Relaxed point defects in CsYZnTe3 (Cmcm)

Each is one defect in a periodic cell, named by the atoms that it adds and removes. Nearby atoms may have rearranged, and its site needn't be the most stable one. Unless it was free, the lattice is the bulk crystal's, which may come from another functional.

One Te vacancy (Cs10Te29Y10Zn10), relaxed in r2SCAN+rVV10:
59
Lattice="0 0 11.6365 -10.9622 -8.3659 0 0 -16.7318 11.6365" pbc="T T T"
Y 0 -0.011 0.007
Te -2.203 -2.066 0.675
Zn -8.767 -9.054 2.924
Te -6.594 -7.403 2.928
Cs -4.425 -4.264 2.911
Te -8.762 -10.449 5.158
Te -4.364 -10.443 5.156
Te -2.2 -2.083 5.158
Y -6.552 -8.398 5.833
Y -2.148 -8.392 5.801
Y 0 -0.033 5.819
Te -4.369 -6.344 6.518
Te 0 -6.303 6.51
Cs -8.761 -12.452 8.712
Cs -4.378 -12.452 8.703
Zn -8.766 -7.704 8.725
Cs -2.201 -4.086 8.712
Te 0 -0.982 8.737
Te -8.81 -17.702 8.811
Zn -6.596 -16.073 8.762
Te -6.57 -9.347 8.756
Te -2.152 -9.336 8.811
Zn -4.366 -7.707 8.762
Zn 0 -7.667 8.753
Te -2.191 -14.672 10.962
Te -6.568 -14.648 10.988
Te -4.395 -6.282 10.988
Te 0 -6.252 10.988
Y -4.389 -16.737 11.66
Y -8.761 -16.61 11.718
Y -6.573 -8.371 11.66
Y -2.201 -8.244 11.718
Te -6.659 -18.759 12.319
Te -8.759 -10.432 12.312
Te -4.303 -10.393 12.319
Zn 0 -9.201 13.884
Cs -8.791 -21.009 14.521
Cs -6.538 -12.63 14.548
Cs -2.171 -12.643 14.521
Zn -6.606 -17.366 14.573
Zn -2.196 -17.42 14.56
Te -4.368 -15.769 14.565
Te 0 -15.776 14.553
Te -8.719 -15.703 14.589
Zn -4.357 -9 14.573
Te -2.243 -7.337 14.589
Cs 0 -4.302 14.567
Te 0 -10.35 16.528
Te -6.599 -18.809 16.793
Y -8.814 -16.758 17.438
Y -4.41 -16.764 17.47
Te -8.758 -23.074 18.108
Te -2.205 -14.708 18.108
Te -6.593 -14.709 18.155
Cs 0 -12.472 20.171
Cs -6.584 -20.818 20.339
Te -4.392 -17.713 20.392
Zn -2.196 -16.069 20.362
Te -8.771 -23.038 22.599
